Relaxed structures from a DFT study of these cases:
- HfCl4 adsorbed on a full inhibitor layer of trimethoxy(propyl)silane (bound by Si(nPr)(OMe)3 → SiC5H13O2* + CH2O* + ½ H2; 2.0 per nm²) on bare W(110)
- the reaction HfCl4 → HfCl3* + Cl* at a full inhibitor layer of trimethoxy(propyl)silane (bound by Si(nPr)(OMe)3 → SiC5H13O2* + CH2O* + ½ H2; 2.0 per nm²) on bare W(110)
- HfCl4 adsorbed on a full inhibitor layer of trimethoxy(propyl)silane (bound by Si(nPr)(OMe)3 → SiC5H13O2* + CH2O* + ½ H2; 2.0 per nm²), less one molecule per cell, on bare W(110)
- the reaction HfCl4 → HfCl3* + Cl* at a full inhibitor layer of trimethoxy(propyl)silane (bound by Si(nPr)(OMe)3 → SiC5H13O2* + CH2O* + ½ H2; 2.0 per nm²), less one molecule per cell, on bare W(110)

They can include metastable forms and reference structures, such as a clean host or a free molecule. Learned potentials proposed many of the starting structures, and made any amorphous part.

A slab (C18Cl4H45HfO9Si3W84), relaxed in r2SCAN+rVV10 with the first 42 atoms held:
164
Lattice="12.9382 0 0 -5.9863 11.47 0 0 0 27.5" pbc="T T F"
W 3.862 0.273 6
W 11.586 0.819 6
W 6.373 1.365 6
W 1.159 1.912 6
W 8.883 2.458 6
W 3.669 3.004 6
W -1.545 3.55 6
W 6.179 4.096 6
W 0.965 4.643 6
W 8.69 5.189 6
W 3.476 5.735 6
W -1.738 6.281 6
W 5.986 6.827 6
W 0.772 7.374 6
W 8.497 7.92 6
W 3.283 8.466 6
W -1.931 9.012 6
W 5.793 9.558 6
W 0.579 10.104 6
W -4.635 10.651 6
W 3.09 11.197 6
W 0 0 8.235
W 7.724 0.546 8.235
W 2.51 1.092 8.235
W 10.235 1.639 8.235
W 5.021 2.185 8.235
W -0.193 2.731 8.235
W 7.531 3.277 8.235
W 2.317 3.823 8.235
W 10.042 4.37 8.235
W 4.828 4.916 8.235
W -0.386 5.462 8.235
W 7.338 6.008 8.235
W 2.124 6.554 8.235
W -3.09 7.101 8.235
W 4.635 7.647 8.235
W -0.579 8.193 8.235
W 7.145 8.739 8.235
W 1.931 9.285 8.235
W -3.283 9.832 8.235
W 4.441 10.378 8.235
W -0.772 10.924 8.235
W 11.6 0.815 10.446
W 5.998 6.821 10.433
W -4.598 10.65 10.442
W 3.865 0.276 10.485
W 6.383 1.372 10.463
W 1.156 1.924 10.485
W 8.877 2.472 10.471
W 3.667 2.988 10.475
W -1.546 3.527 10.495
W 6.159 4.084 10.464
W 0.948 4.66 10.451
W 8.698 5.192 10.479
W 3.477 5.737 10.486
W -1.744 6.275 10.473
W 0.783 7.386 10.481
W 8.515 7.929 10.499
W 3.269 8.467 10.484
W -1.936 8.996 10.503
W 5.788 9.556 10.459
W 0.574 10.107 10.466
W 3.088 11.195 10.482
W 7.737 0.515 12.611
W 4.799 4.963 12.624
W -0.388 5.446 12.6
W 7.266 6.002 12.586
W -0.615 8.174 12.637
W 7.166 8.738 12.624
W -0.744 10.94 12.615
W -5.933 11.413 12.552
W 2.478 1.086 12.732
W 10.217 1.604 12.693
W 5.023 2.184 12.689
W -0.205 2.739 12.704
W 7.514 3.299 12.653
W 2.302 3.83 12.658
W 10.068 4.414 12.695
W 2.113 6.513 12.741
W 4.618 7.677 12.663
W 1.948 9.324 12.698
W 4.495 10.407 12.674
W -3.123 7.056 12.803
W -3.248 9.883 12.768
C 11.636 0.301 14.311
O 11.6 1.748 14.326
C 7.91 7.266 14.324
C -1.459 9.682 14.364
H 12.719 0.006 14.531
H 7.38 8.202 14.671
H -0.973 8.725 14.721
O 4.831 2.469 14.845
Si 9.21 2.56 14.841
Si 3.155 2.978 14.842
H 7.336 6.464 14.831
O -3.675 7.273 14.816
O 2.243 9.189 14.835
O -2.821 9.702 14.809
O 2.591 1.328 14.928
O 7.611 3.154 14.873
O 10.005 4.078 14.893
O 2.354 6.59 14.915
Si 3.455 7.921 14.871
H -0.904 10.505 14.87
H 5.158 11.359 15.197
H 6.319 4.643 15.42
H 1.317 10.9 15.444
H -1.631 5.512 15.529
H 0.483 7.228 15.495
H 1.204 0.031 15.648
H 6.288 1.244 15.585
H 0.689 1.747 15.671
H -1.054 3.833 15.748
H 0.81 5.497 15.682
C 1.517 1.047 15.83
C 7.218 4.17 15.813
C -1.916 4.503 15.813
C 1.23 6.498 15.791
C 5.296 1.581 15.876
H 8.016 4.902 15.934
C 1.699 9.981 15.893
H 4.612 0.738 15.989
H 9.508 0.583 16.135
H 4.687 9.18 16.45
H 0.887 9.448 16.394
C 9.555 1.63 16.453
H 5.164 7.535 16.545
C 4.266 8.168 16.544
C 2.942 3.53 16.642
Hf -3.433 8.573 16.582
Cl 7.284 9.578 16.567
H 2.48 10.223 16.613
H 10.606 1.802 16.711
H 3.774 5.523 16.699
H 5.346 2.124 16.821
H 7.01 3.703 16.774
H 1.914 3.865 16.814
H -2.326 4.518 16.823
H 1.543 6.673 16.821
H 1.874 1.103 16.855
H 4.946 4.259 16.909
Cl -1.306 7.593 17.113
H 3.054 2.616 17.238
C 3.934 4.556 17.18
H 7.627 1.784 17.446
C 8.688 1.784 17.712
Cl 8.466 6.818 17.874
C 3.577 8.046 17.91
Cl -2.695 10.427 17.926
H 8.881 3.943 18.027
H 2.676 8.661 17.963
H 3.244 7.022 18.071
H 8.83 0.888 18.327
C 9.024 3.002 18.561
C 3.862 4.68 18.699
H 10.066 2.965 18.887
H 4.836 9.488 18.936
H 2.87 5.002 19.025
H 5.439 7.841 19.005
C 4.528 8.444 19.035
H 4.596 5.392 19.081
H 4.058 3.712 19.169
H 8.399 3.041 19.455
H 4.062 8.317 20.014

A slab (C18Cl4H45HfO9Si3W84), relaxed in r2SCAN+rVV10 with the first 42 atoms held:
164
Lattice="12.9382 0 0 -5.9863 11.47 0 0 0 27.5" pbc="T T F"
W 3.862 0.273 6
W 11.586 0.819 6
W 6.373 1.365 6
W 1.159 1.912 6
W 8.883 2.458 6
W 3.669 3.004 6
W -1.545 3.55 6
W 6.179 4.096 6
W 0.965 4.643 6
W 8.69 5.189 6
W 3.476 5.735 6
W -1.738 6.281 6
W 5.986 6.827 6
W 0.772 7.374 6
W 8.497 7.92 6
W 3.283 8.466 6
W -1.931 9.012 6
W 5.793 9.558 6
W 0.579 10.104 6
W -4.635 10.651 6
W 3.09 11.197 6
W 0 0 8.235
W 7.724 0.546 8.235
W 2.51 1.092 8.235
W 10.235 1.639 8.235
W 5.021 2.185 8.235
W -0.193 2.731 8.235
W 7.531 3.277 8.235
W 2.317 3.823 8.235
W 10.042 4.37 8.235
W 4.828 4.916 8.235
W -0.386 5.462 8.235
W 7.338 6.008 8.235
W 2.124 6.554 8.235
W -3.09 7.101 8.235
W 4.635 7.647 8.235
W -0.579 8.193 8.235
W 7.145 8.739 8.235
W 1.931 9.285 8.235
W -3.283 9.832 8.235
W 4.441 10.378 8.235
W -0.772 10.924 8.235
W 11.598 0.818 10.439
W 5.994 6.834 10.428
W -4.604 10.636 10.445
W 3.859 0.279 10.481
W 6.379 1.372 10.466
W 1.16 1.924 10.485
W 8.877 2.47 10.464
W 3.666 2.988 10.477
W -1.541 3.528 10.49
W 6.159 4.088 10.465
W 0.956 4.659 10.454
W 8.699 5.185 10.465
W 3.476 5.737 10.492
W -1.738 6.275 10.467
W 0.789 7.384 10.477
W 8.502 7.92 10.509
W 3.265 8.472 10.485
W -1.936 8.996 10.486
W 5.794 9.551 10.484
W 0.572 10.107 10.465
W 3.087 11.195 10.482
W -5.958 11.436 12.521
W 7.725 0.522 12.611
W 7.505 3.289 12.64
W 4.799 4.963 12.624
W -0.376 5.442 12.605
W 7.3 5.983 12.593
W -0.607 8.166 12.631
W -0.757 10.94 12.607
W 2.462 1.074 12.728
W 10.209 1.615 12.694
W 5.008 2.179 12.692
W -0.202 2.758 12.698
W 2.307 3.827 12.675
W 10.072 4.403 12.667
W -3.085 7.061 12.742
W 4.607 7.694 12.666
W 7.143 8.737 12.737
W 1.948 9.331 12.7
W -3.254 9.837 12.722
W 4.468 10.416 12.672
W 2.111 6.522 12.759
C 11.621 0.39 14.288
O 11.581 1.829 14.325
C -1.464 9.634 14.311
H 12.717 0.134 14.475
H 7.848 5.537 14.459
C 7.907 6.681 14.508
H -0.949 8.686 14.663
Si 9.199 2.559 14.846
O 9.233 7.038 14.821
O -2.802 9.621 14.799
H -0.913 10.477 14.793
O 4.799 2.384 14.865
Si 3.135 2.931 14.854
O 7.581 3.089 14.886
O 9.956 4.102 14.903
O 2.345 6.664 14.926
Si 3.509 7.962 14.893
O 2.361 9.28 14.865
O 2.515 1.298 14.967
H 5.163 11.431 15.174
H 7.202 6.976 15.278
Cl 7.235 9.327 15.313
H 6.231 4.5 15.513
H -1.679 5.544 15.529
H 0.427 7.134 15.54
H 6.226 1.109 15.586
H 0.611 1.807 15.645
H 0.927 5.448 15.75
H 1.085 0.08 15.778
H -1.114 3.869 15.789
C -1.975 4.541 15.829
C 1.253 6.487 15.827
H 0.511 9.434 15.793
H 4.535 0.615 15.929
C 1.421 1.105 15.871
C 5.231 1.452 15.867
C 7.085 3.959 15.918
C 1.544 9.723 15.953
H 1.616 10.811 16.022
H 9.501 0.564 16.109
H 7.852 4.664 16.235
C 9.56 1.606 16.446
Hf -3.579 8.474 16.429
H 3.811 5.477 16.455
C 2.926 3.518 16.65
H 5.151 10 16.55
H 10.617 1.763 16.69
H 5.121 7.453 16.658
C 4.204 8.056 16.658
H 5.263 1.959 16.834
H 6.782 3.357 16.77
H 1.878 3.802 16.798
H 10.542 4.572 16.834
H 1.568 6.711 16.848
H 1.764 1.248 16.891
H 1.883 9.271 16.884
H 4.874 4.28 17.14
C 3.841 4.632 17.145
Cl -1.395 7.88 17.153
C 4.534 9.434 17.249
H 3.079 2.641 17.292
H 3.522 7.536 17.342
H 3.624 10.02 17.394
H 7.658 1.671 17.5
C 8.726 1.721 17.731
Cl 8.21 6.838 17.766
Cl -3.805 10.213 18.036
H 8.808 3.883 18.068
H 8.93 0.829 18.334
H 6.217 8.8 18.461
C 9.031 2.947 18.581
C 3.499 5.08 18.562
H 2.482 5.478 18.619
C 5.27 9.328 18.579
H 10.088 2.966 18.857
H 4.187 5.849 18.918
H 5.488 10.316 18.992
H 3.553 4.236 19.254
H 4.671 8.78 19.312
H 8.449 2.937 19.504

A slab (C18Cl4H45HfO9Si3W84), relaxed in r2SCAN+rVV10 with the first 42 atoms held:
164
Lattice="12.9382 0 0 -5.9863 11.47 0 0 0 27.5" pbc="T T F"
W 3.862 0.273 6
W 11.586 0.819 6
W 6.373 1.365 6
W 1.159 1.912 6
W 8.883 2.458 6
W 3.669 3.004 6
W -1.545 3.55 6
W 6.179 4.096 6
W 0.965 4.643 6
W 8.69 5.189 6
W 3.476 5.735 6
W -1.738 6.281 6
W 5.986 6.827 6
W 0.772 7.374 6
W 8.497 7.92 6
W 3.283 8.466 6
W -1.931 9.012 6
W 5.793 9.558 6
W 0.579 10.104 6
W -4.635 10.651 6
W 3.09 11.197 6
W 0 0 8.235
W 7.724 0.546 8.235
W 2.51 1.092 8.235
W 10.235 1.639 8.235
W 5.021 2.185 8.235
W -0.193 2.731 8.235
W 7.531 3.277 8.235
W 2.317 3.823 8.235
W 10.042 4.37 8.235
W 4.828 4.916 8.235
W -0.386 5.462 8.235
W 7.338 6.008 8.235
W 2.124 6.554 8.235
W -3.09 7.101 8.235
W 4.635 7.647 8.235
W -0.579 8.193 8.235
W 7.145 8.739 8.235
W 1.931 9.285 8.235
W -3.283 9.832 8.235
W 4.441 10.378 8.235
W -0.772 10.924 8.235
W 0.947 4.659 10.448
W 6 6.822 10.428
W -4.6 10.65 10.445
W 3.863 0.275 10.486
W 11.597 0.816 10.451
W 6.383 1.371 10.462
W 1.153 1.921 10.489
W 8.877 2.472 10.473
W 3.665 2.986 10.47
W -1.547 3.528 10.496
W 6.16 4.084 10.46
W 8.699 5.191 10.477
W 3.477 5.736 10.48
W -1.745 6.276 10.473
W 0.784 7.386 10.479
W 8.515 7.93 10.499
W 3.268 8.469 10.485
W -1.935 8.997 10.504
W 5.789 9.559 10.46
W 0.576 10.107 10.467
W 3.088 11.195 10.486
W 7.739 0.513 12.613
W 2.301 3.826 12.644
W 4.797 4.958 12.617
W -0.39 5.444 12.599
W 7.27 5.996 12.579
W 4.626 7.667 12.646
W -0.612 8.173 12.637
W 7.168 8.739 12.626
W -0.741 10.933 12.616
W -5.937 11.411 12.563
W 2.469 1.087 12.743
W 10.21 1.608 12.698
W 5.023 2.178 12.676
W -0.208 2.745 12.706
W 7.505 3.303 12.653
W 10.06 4.419 12.699
W 2.111 6.514 12.732
W 1.959 9.321 12.705
W 4.499 10.405 12.683
W -3.124 7.06 12.804
W -3.25 9.886 12.768
C 11.64 0.318 14.325
O 11.595 1.763 14.321
C 7.917 7.256 14.317
C -1.444 9.676 14.361
H 12.728 0.033 14.551
H 7.364 8.17 14.675
H -0.976 8.708 14.711
O 4.873 2.406 14.83
Si 9.161 2.58 14.835
Si 3.224 2.974 14.806
H 7.356 6.425 14.799
O -3.674 7.281 14.814
O -2.807 9.706 14.808
O 7.555 3.157 14.883
O 9.95 4.101 14.897
O 2.322 6.578 14.9
Si 3.499 7.85 14.858
O 2.371 9.187 14.858
H -0.877 10.482 14.877
O 2.583 1.372 14.995
H 5.153 11.385 15.209
H 6.265 1.035 15.421
H 6.213 4.612 15.426
H 0.514 7.386 15.466
H 0.667 1.922 15.61
H -1.752 5.559 15.611
H 0.643 5.626 15.57
H 1.598 10.909 15.637
C 1.168 6.567 15.742
C 5.347 1.469 15.813
H -1.141 3.892 15.827
C 7.109 4.143 15.835
H 1.149 0.217 15.884
C 1.479 1.247 15.902
C -2.022 4.538 15.865
H 4.596 0.699 15.993
H 7.889 4.887 16.003
C 1.807 9.89 15.967
H 9.453 0.635 16.275
H 3.314 4.866 16.308
H 0.882 9.414 16.302
H 5.296 7.407 16.411
C 9.551 1.71 16.464
C 2.959 3.842 16.458
H 1.869 3.942 16.533
C 4.345 7.943 16.53
Cl 7.261 9.616 16.481
H 10.621 1.87 16.644
Hf -3.451 8.616 16.573
H 4.663 8.991 16.618
H 5.548 1.998 16.742
H 6.876 3.653 16.777
H 1.465 6.648 16.787
H 2.525 9.912 16.788
H 1.816 1.475 16.912
H 10.464 4.526 16.858
Cl -1.309 7.673 17.121
H 7.709 1.823 17.593
C 8.771 2.047 17.738
H 3.529 2.187 17.78
C 3.51 3.28 17.781
H 3.467 6.429 17.792
C 3.697 7.497 17.844
H 4.55 3.6 17.9
Cl 8.459 6.847 17.851
Cl -2.787 10.488 17.927
H 8.834 3.118 17.957
H 2.739 8.004 18.006
H 9.208 0.179 18.749
C 9.29 1.254 18.932
H 1.666 3.384 18.91
H 5.579 7.259 18.895
C 2.695 3.746 18.983
H 2.655 4.836 19.04
C 4.617 7.758 19.032
H 10.342 1.476 19.119
H 4.822 8.826 19.137
H 8.729 1.483 19.839
H 3.115 3.373 19.918
H 4.174 7.405 19.966

A slab (C18H45O9Si3W84), relaxed in r2SCAN+rVV10 with the first 42 atoms held:
159
Lattice="12.9382 0 0 -5.9863 11.47 0 0 0 27.5" pbc="T T F"
W 3.862 0.273 6
W 11.586 0.819 6
W 6.373 1.365 6
W 1.159 1.912 6
W 8.883 2.458 6
W 3.669 3.004 6
W -1.545 3.55 6
W 6.179 4.096 6
W 0.965 4.643 6
W 8.69 5.189 6
W 3.476 5.735 6
W -1.738 6.281 6
W 5.986 6.827 6
W 0.772 7.374 6
W 8.497 7.92 6
W 3.283 8.466 6
W -1.931 9.012 6
W 5.793 9.558 6
W 0.579 10.104 6
W -4.635 10.651 6
W 3.09 11.197 6
W 0 0 8.235
W 7.724 0.546 8.235
W 2.51 1.092 8.235
W 10.235 1.639 8.235
W 5.021 2.185 8.235
W -0.193 2.731 8.235
W 7.531 3.277 8.235
W 2.317 3.823 8.235
W 10.042 4.37 8.235
W 4.828 4.916 8.235
W -0.386 5.462 8.235
W 7.338 6.008 8.235
W 2.124 6.554 8.235
W -3.09 7.101 8.235
W 4.635 7.647 8.235
W -0.579 8.193 8.235
W 7.145 8.739 8.235
W 1.931 9.285 8.235
W -3.283 9.832 8.235
W 4.441 10.378 8.235
W -0.772 10.924 8.235
W 5.998 6.821 10.433
W -4.607 10.648 10.431
W 3.862 0.27 10.483
W 11.595 0.816 10.453
W 6.381 1.375 10.465
W 1.152 1.921 10.486
W 8.874 2.474 10.473
W 3.667 2.989 10.474
W -1.546 3.523 10.495
W 6.159 4.087 10.467
W 0.952 4.656 10.455
W 8.698 5.196 10.48
W 3.475 5.736 10.492
W -1.739 6.272 10.461
W 0.787 7.381 10.484
W 8.514 7.936 10.493
W 3.268 8.47 10.487
W -1.931 8.988 10.494
W 5.787 9.559 10.462
W 0.579 10.109 10.466
W 3.089 11.2 10.488
W 7.735 0.529 12.618
W 4.785 4.958 12.633
W -0.383 5.437 12.595
W 7.252 6.023 12.588
W -0.601 8.163 12.633
W 7.172 8.737 12.631
W -0.724 10.929 12.604
W -5.939 11.403 12.559
W 2.473 1.068 12.704
W 10.207 1.616 12.715
W 5.013 2.184 12.685
W -0.208 2.735 12.709
W 7.497 3.309 12.652
W 2.3 3.823 12.668
W 10.059 4.409 12.679
W 4.625 7.674 12.653
W 1.953 9.33 12.695
W 4.498 10.409 12.691
W 2.099 6.517 12.759
W -3.112 7.037 12.818
W -3.248 9.882 12.781
C 11.656 0.303 14.338
O 11.625 1.746 14.342
C -1.541 9.664 14.342
C 8.056 7.292 14.355
H 12.747 0.01 14.548
O -3.534 7.115 14.721
H -1.116 8.704 14.75
O -2.885 9.797 14.708
Si 9.184 2.618 14.823
Si 3.11 2.873 14.809
H 7.427 6.474 14.779
Si 3.494 7.904 14.832
H 7.655 8.257 14.774
H -0.931 10.512 14.757
O 4.805 2.437 14.883
O 7.566 3.171 14.912
O 9.949 4.157 14.921
O 2.411 9.264 14.879
O 2.599 1.212 14.962
O 2.279 6.67 14.993
H 5.165 11.371 15.222
H 6.233 4.644 15.412
H 6.256 1.125 15.467
H 0.447 7.487 15.523
H -1.067 4.061 15.693
H -1.869 5.662 15.707
H 1.762 11.016 15.702
C 5.311 1.508 15.848
C 7.114 4.164 15.842
H 0.635 5.741 15.758
C 1.137 6.705 15.846
H -4.489 11.173 15.781
C 1.68 0.764 15.949
H 0.745 1.331 15.895
C -2.009 4.593 15.86
H 4.605 0.687 15.987
H 7.899 4.904 16.014
C 1.83 9.959 15.97
H 5.416 7.488 16.21
H 0.825 9.582 16.179
H 9.549 0.687 16.274
H 2.765 4.74 16.288
C 9.592 1.764 16.471
C 2.672 3.667 16.474
C 4.466 7.979 16.46
H 1.591 3.495 16.574
H 4.737 9.034 16.618
H 10.649 1.973 16.673
H 5.468 2.021 16.797
H 6.851 3.682 16.784
H 2.123 0.895 16.94
H 10.567 4.409 16.876
H 1.449 6.871 16.88
H 2.457 9.844 16.859
H 7.714 1.801 17.537
H 3.598 6.341 17.551
C 8.763 2.049 17.723
C 3.373 3.324 17.792
H 4.389 3.738 17.778
C 3.927 7.365 17.752
H 3.492 2.243 17.912
H 8.785 3.117 17.964
H 3.038 7.908 18.095
H 5.841 6.765 18.564
H 9.228 0.18 18.722
C 9.26 1.254 18.927
H 2.474 4.947 18.925
C 4.965 7.343 18.869
C 2.619 3.867 19.003
H 1.629 3.408 19.072
H 5.306 8.354 19.105
H 10.295 1.511 19.161
H 8.656 1.445 19.816
H 4.568 6.898 19.784
H 3.149 3.664 19.937

A slab (C18H45O9Si3W84), relaxed in r2SCAN+rVV10 with the first 42 atoms held:
159
Lattice="12.9382 0 0 -5.9863 11.47 0 0 0 27.5" pbc="T T F"
W 3.862 0.273 6
W 11.586 0.819 6
W 6.373 1.365 6
W 1.159 1.912 6
W 8.883 2.458 6
W 3.669 3.004 6
W -1.545 3.55 6
W 6.179 4.096 6
W 0.965 4.643 6
W 8.69 5.189 6
W 3.476 5.735 6
W -1.738 6.281 6
W 5.986 6.827 6
W 0.772 7.374 6
W 8.497 7.92 6
W 3.283 8.466 6
W -1.931 9.012 6
W 5.793 9.558 6
W 0.579 10.104 6
W -4.635 10.651 6
W 3.09 11.197 6
W 0 0 8.235
W 7.724 0.546 8.235
W 2.51 1.092 8.235
W 10.235 1.639 8.235
W 5.021 2.185 8.235
W -0.193 2.731 8.235
W 7.531 3.277 8.235
W 2.317 3.823 8.235
W 10.042 4.37 8.235
W 4.828 4.916 8.235
W -0.386 5.462 8.235
W 7.338 6.008 8.235
W 2.124 6.554 8.235
W -3.09 7.101 8.235
W 4.635 7.647 8.235
W -0.579 8.193 8.235
W 7.145 8.739 8.235
W 1.931 9.285 8.235
W -3.283 9.832 8.235
W 4.441 10.378 8.235
W -0.772 10.924 8.235
W 11.596 0.817 10.449
W 5.998 6.82 10.435
W -4.606 10.647 10.428
W 3.864 0.271 10.481
W 6.38 1.376 10.467
W 1.154 1.923 10.485
W 8.874 2.474 10.471
W 3.667 2.989 10.479
W -1.546 3.525 10.493
W 6.158 4.086 10.47
W 0.954 4.656 10.458
W 8.697 5.196 10.48
W 3.474 5.735 10.495
W -1.739 6.273 10.461
W 0.788 7.381 10.482
W 8.513 7.935 10.494
W 3.268 8.47 10.487
W -1.931 8.987 10.493
W 5.787 9.558 10.464
W 0.579 10.109 10.465
W 3.091 11.201 10.486
W 7.736 0.533 12.617
W 4.783 4.958 12.637
W -0.387 5.441 12.597
W 7.252 6.025 12.591
W -0.598 8.164 12.633
W 7.174 8.739 12.635
W -0.719 10.932 12.602
W -5.944 11.402 12.556
W 2.472 1.063 12.695
W 10.212 1.617 12.71
W 5.007 2.186 12.698
W -0.206 2.742 12.703
W 7.496 3.305 12.655
W 2.302 3.821 12.689
W 10.057 4.409 12.671
W 4.625 7.678 12.656
W 1.959 9.335 12.689
W 4.496 10.412 12.689
W 2.092 6.52 12.76
W -3.111 7.033 12.823
W -3.244 9.873 12.773
C 11.662 0.35 14.331
O 11.627 1.79 14.34
C -1.524 9.652 14.327
C 8.057 7.288 14.36
H 12.754 0.061 14.537
O -3.533 7.104 14.725
H -1.086 8.694 14.734
O -2.864 9.775 14.7
H -0.916 10.504 14.742
Si 9.199 2.601 14.83
Si 3.037 2.833 14.847
H 7.419 6.48 14.786
Si 3.499 7.927 14.834
H 7.666 8.258 14.775
O 2.551 1.153 14.924
O 4.75 2.434 14.89
O 7.585 3.17 14.906
O 9.983 4.126 14.928
O 2.451 9.32 14.874
O 2.268 6.712 14.96
H 5.171 11.418 15.21
H -0.945 4.176 15.422
H 6.242 4.626 15.413
H 6.262 1.277 15.627
H 0.346 7.183 15.572
H -4.533 11.049 15.626
H 1.521 10.922 15.728
C 7.137 4.165 15.833
C -1.905 4.547 15.799
H -1.909 5.637 15.801
H 5.819 9.351 15.788
C 1.729 0.584 15.936
C 5.245 1.553 15.9
C 1.211 6.602 15.904
H 4.62 0.659 15.965
H 7.915 4.917 15.982
H 0.922 5.551 15.956
C 1.726 9.876 15.965
H 9.435 0.606 16.12
H 0.836 1.198 16.101
H 0.776 9.356 16.107
C 9.533 1.648 16.444
H 3.479 5.372 16.431
H 4.985 7.031 16.523
C 4.369 7.939 16.518
C 2.727 3.37 16.645
H 10.595 1.769 16.688
H 1.663 3.62 16.743
C 5.278 9.152 16.722
H 6.899 3.688 16.784
H -2.085 4.167 16.806
H 2.296 0.511 16.868
H 5.241 2.069 16.865
H 1.551 6.945 16.885
H 2.322 9.811 16.879
H 4.668 10.044 16.913
H 4.641 4.252 17.081
C 3.585 4.537 17.124
H 2.889 2.512 17.309
H 3.673 7.835 17.361
H 7.623 1.839 17.456
H 6.95 8.13 17.638
C 8.687 1.831 17.71
C 6.285 8.971 17.852
H 8.911 3.988 17.961
H 6.907 9.861 17.983
H 8.826 0.949 18.346
C 9.038 3.066 18.531
C 3.249 4.978 18.544
H 2.204 5.289 18.62
H 5.784 8.766 18.802
H 10.08 3.024 18.859
H 3.875 5.814 18.867
H 3.395 4.158 19.252
H 8.413 3.139 19.423

A slab (C18Cl4H45HfO9Si3W84), relaxed in r2SCAN+rVV10 with the first 42 atoms held:
164
Lattice="12.9382 0 0 -5.9863 11.47 0 0 0 27.5" pbc="T T F"
W 3.862 0.273 6
W 11.586 0.819 6
W 6.373 1.365 6
W 1.159 1.912 6
W 8.883 2.458 6
W 3.669 3.004 6
W -1.545 3.55 6
W 6.179 4.096 6
W 0.965 4.643 6
W 8.69 5.189 6
W 3.476 5.735 6
W -1.738 6.281 6
W 5.986 6.827 6
W 0.772 7.374 6
W 8.497 7.92 6
W 3.283 8.466 6
W -1.931 9.012 6
W 5.793 9.558 6
W 0.579 10.104 6
W -4.635 10.651 6
W 3.09 11.197 6
W 0 0 8.235
W 7.724 0.546 8.235
W 2.51 1.092 8.235
W 10.235 1.639 8.235
W 5.021 2.185 8.235
W -0.193 2.731 8.235
W 7.531 3.277 8.235
W 2.317 3.823 8.235
W 10.042 4.37 8.235
W 4.828 4.916 8.235
W -0.386 5.462 8.235
W 7.338 6.008 8.235
W 2.124 6.554 8.235
W -3.09 7.101 8.235
W 4.635 7.647 8.235
W -0.579 8.193 8.235
W 7.145 8.739 8.235
W 1.931 9.285 8.235
W -3.283 9.832 8.235
W 4.441 10.378 8.235
W -0.772 10.924 8.235
W 6.007 6.823 10.435
W 0.803 7.367 10.443
W 3.87 0.278 10.493
W 11.588 0.8 10.459
W 6.373 1.37 10.483
W 1.143 1.908 10.47
W 8.876 2.474 10.474
W 3.669 2.99 10.484
W -1.559 3.526 10.479
W 6.177 4.098 10.495
W 0.98 4.644 10.47
W 8.696 5.187 10.497
W 3.49 5.73 10.466
W -1.748 6.291 10.455
W 8.498 7.922 10.483
W 3.276 8.462 10.474
W -1.934 9.013 10.468
W 5.793 9.567 10.461
W 0.568 10.102 10.468
W -4.626 10.668 10.459
W 3.083 11.203 10.483
W 7.691 0.523 12.594
W -0.243 2.701 12.614
W 2.331 3.861 12.643
W 10.093 4.396 12.642
W 4.818 4.924 12.609
W -0.348 5.48 12.59
W 4.595 7.652 12.64
W -0.544 8.119 12.594
W 7.178 8.769 12.605
W 4.433 10.369 12.627
W 0.035 0.05 12.718
W 5.032 2.147 12.729
W 7.531 3.261 12.713
W 7.329 6.023 12.695
W 2.15 6.562 12.713
W -3.069 7.206 12.711
W 1.925 9.295 12.691
W -3.314 9.856 12.673
W -0.8 10.922 12.653
W 2.449 1.143 12.754
W 10.218 1.608 12.789
C -1.898 8.577 14.341
O -1.981 10.011 14.277
O 8.522 6.597 14.37
C 7.37 7.384 14.436
C 10.887 0.057 14.536
Cl 0.377 4.058 14.537
H -0.782 8.36 14.574
H 7.612 8.494 14.582
H 4.668 10.398 14.612
O 12.311 0.121 14.698
O 10.106 4.439 14.836
O 5.048 1.993 14.945
Si 9.513 2.819 14.905
O 7.805 3.205 14.879
Si 3.477 7.774 14.858
O 2.395 9.139 14.869
Si 3.298 2.024 15.018
O 2.215 6.586 14.953
H 6.84 1.059 15.191
H -2.416 8.218 15.232
H 3.412 4.42 15.32
H 6.723 7.088 15.259
H -1.82 6.12 15.362
H 0.215 6.748 15.431
H 5.419 0.03 15.524
H 10.434 0.392 15.463
H 6.166 4.235 15.535
H 2.306 11.071 15.537
C 5.844 1.031 15.63
C 7.193 4.063 15.852
H 7.73 5.012 15.904
C -2.331 5.298 15.86
C 1.179 6.7 15.936
C 2.094 10.064 15.901
C 3.182 3.628 16.045
Hf -5.096 11.464 15.998
O 2.958 0.728 16.165
H 1.032 9.993 16.157
H 2.146 3.8 16.326
H 5.003 6.731 16.299
H -1.623 4.755 16.49
H 9.787 5.695 16.46
H 1.318 7.598 16.54
C 4.4 7.633 16.49
H 5.129 8.451 16.524
H 1.212 5.822 16.583
H 5.912 1.298 16.688
C 9.823 2.465 16.739
Cl -4.055 9.384 16.659
H 7.205 3.565 16.825
H 2.711 9.861 16.777
H 10.905 2.345 16.866
Cl 0.487 2.026 17.214
H 9.585 3.427 17.213
H 4.573 4.801 17.21
H 9.502 0.396 17.252
H 8.037 1.364 17.306
H 4.896 3.11 17.33
C 4.074 3.831 17.293
C 3.484 0.525 17.501
C 9.109 1.373 17.533
Cl 6.049 10.629 17.452
H -1.919 11.077 17.498
H 4.087 1.375 17.8
H 3.066 6.624 17.864
C 3.753 7.473 17.87
H 3.151 8.351 18.123
H 2.658 0.423 18.207
C 3.305 3.813 18.609
H 2.532 4.586 18.611
H 5.407 6.379 18.746
H 2.793 2.866 18.778
C 9.315 1.549 19.033
C 4.806 7.269 18.955
H 5.483 8.123 18.997
H 10.38 1.524 19.27
H 8.916 2.508 19.375
H 3.967 4.004 19.457
H 8.825 0.756 19.602
H 4.349 7.14 19.938
